Relaxed crystal structures

BaTi5O11 (P21/c), relaxed in r2SCAN+rVV10:
{"group": "P2_1/c", "cell": {"a": 7.52, "b": 14.039, "c": 9.898, "beta": 130.23}, "sites": [["Ba", "4e", 0.0318, 0.0827, 0.2312], ["Ti", "4e", 0.0237, 0.6615, 0.6556], ["Ti", "4e", 0.2398, 0.1751, 0.6896], ["Ti", "4e", 0.2938, 0.6613, 0.0503], ["Ti", "4e", 0.477, 0.5091, 0.733], ["Ti", "4e", 0.4905, 0.1742, 0.0705], ["O", "4e", 0.0182, 0.603, 0.8391], ["O", "4e", 0.0132, 0.748, 0.0053], ["O", "4e", 0.2108, 0.5716, 0.6707], ["O", "4e", 0.2348, 0.2399, 0.8716], ["O", "4e", 0.2482, 0.0869, 0.0268], ["O", "4e", 0.2646, 0.7417, 0.8736], ["O", "4e", 0.2798, 0.0833, 0.5812], ["O", "4e", 0.2973, 0.5907, 0.2268], ["O", "4e", 0.481, 0.2415, 0.2435], ["O", "4e", 0.4982, 0.0975, 0.9114], ["O", "4e", 0.5065, 0.5749, 0.1051]]}

TiTa3O6 (R-3), relaxed in r2SCAN+rVV10:
{"group": "R-3", "cell": {"a": 7.876, "c": 14.395}, "sites": [["Ti", "6c", 0, 0, 0.2256], ["Ta", "18f", 0.0232, 0.2175, 0.4225], ["O", "18f", 0.0286, 0.2095, 0.6737], ["O", "18f", 0.0719, 0.2367, 0.1655]]}
